Relaxed structures: Mo(110) on ZrO2(100) (polar orthorhombic hafnia structure)

The metal film is strained to fit the substrate, and the learned potential PET-MAD placed it. DFT then relaxed the substrate's upper half and the film's two nearest planes, with the rest of the film rigid.

The substrate's slab alone (48 O and 24 Zr atoms), relaxed in r2SCAN+rVV10:
72
Lattice="0 5.0843 0 -15.184 0 0 0 0 29.3025" pbc="T T F"
O -15.154 1.287 5.5
O -10.093 1.287 5.5
O -5.031 1.287 5.5
O -12.684 4.002 5.714
O -7.622 4.002 5.714
O -2.561 4.002 5.714
Zr -13.97 2.564 6.45
Zr -8.908 2.564 6.45
Zr -3.847 2.564 6.45
Zr -11.346 0.098 6.616
Zr -6.284 0.098 6.616
Zr -1.223 0.098 6.616
O -12.431 1.661 7.29
O -7.37 1.661 7.29
O -2.308 1.661 7.29
O -15.071 3.856 7.591
O -10.01 3.856 7.591
O -4.948 3.856 7.591
O -15.068 1.322 8.09
O -10.007 1.322 8.09
O -4.946 1.322 8.09
O -12.39 4.3 8.458
O -7.329 4.3 8.458
O -2.267 4.3 8.458
Zr -11.341 2.582 9.055
Zr -6.279 2.582 9.055
Zr -1.218 2.582 9.055
Zr -14.02 0.035 9.337
Zr -8.959 0.035 9.337
Zr -3.897 0.035 9.337
O -13.007 1.831 9.902
O -7.946 1.831 9.902
O -2.885 1.831 9.902
O -10.316 3.813 10.425
O -5.255 3.813 10.425
O -0.193 3.813 10.425
O -10.316 1.271 10.615
O -5.255 1.271 10.615
O -0.193 1.271 10.615
O -12.991 4.337 11.105
O -7.93 4.337 11.105
O -2.869 4.337 11.105
Zr -14.019 2.571 11.699
Zr -8.958 2.571 11.699
Zr -3.896 2.571 11.699
Zr -11.344 0.028 11.976
Zr -6.282 0.028 11.976
Zr -1.221 0.028 11.976
O -12.4 1.733 12.58
O -7.338 1.733 12.58
O -2.277 1.733 12.58
O -15.068 3.861 12.944
O -10.007 3.861 12.944
O -4.945 3.861 12.944
O -15.075 1.308 13.447
O -10.014 1.308 13.447
O -4.953 1.308 13.447
O -12.438 4.185 13.733
O -7.377 4.185 13.733
O -2.315 4.185 13.733
Zr -11.348 2.631 14.419
Zr -6.286 2.631 14.419
Zr -1.225 2.631 14.419
Zr -13.97 0.013 14.579
Zr -8.909 0.013 14.579
Zr -3.847 0.013 14.579
O -12.682 1.448 15.32
O -7.621 1.448 15.32
O -2.559 1.448 15.32
O -15.157 3.823 15.531
O -10.095 3.823 15.531
O -5.034 3.823 15.531

The strained film alone (44 Mo atoms), relaxed in r2SCAN+rVV10:
44
Lattice="0 5.0843 0 -15.184 0 0 0 0 29.3025" pbc="T T F"
Mo -9.48 0.143 17.893
Mo -6.719 0.605 17.893
Mo -3.958 1.067 17.893
Mo -1.197 1.53 17.893
Mo -13.621 1.992 17.893
Mo -10.86 2.454 17.893
Mo -8.099 2.916 17.893
Mo -5.338 3.379 17.893
Mo -2.578 3.841 17.893
Mo -15.001 4.303 17.893
Mo -12.24 4.765 17.893
Mo -1.889 0.144 20.013
Mo -14.312 0.606 20.013
Mo -11.551 1.068 20.013
Mo -8.79 1.531 20.013
Mo -6.03 1.993 20.013
Mo -3.269 2.455 20.013
Mo -0.508 2.917 20.013
Mo -12.932 3.38 20.013
Mo -10.171 3.842 20.013
Mo -7.41 4.304 20.013
Mo -4.649 4.766 20.013
Mo -9.479 0.144 22.23
Mo -6.718 0.606 22.23
Mo -3.958 1.068 22.23
Mo -1.197 1.531 22.23
Mo -13.62 1.993 22.23
Mo -10.86 2.455 22.23
Mo -8.099 2.917 22.23
Mo -5.338 3.379 22.23
Mo -2.577 3.842 22.23
Mo -15.001 4.304 22.23
Mo -12.24 4.766 22.23
Mo -1.887 0.144 24.453
Mo -14.31 0.606 24.453
Mo -11.55 1.068 24.453
Mo -8.789 1.531 24.453
Mo -6.028 1.993 24.453
Mo -3.268 2.455 24.453
Mo -0.507 2.917 24.453
Mo -12.93 3.379 24.453
Mo -10.169 3.842 24.453
Mo -7.409 4.304 24.453
Mo -4.648 4.766 24.453
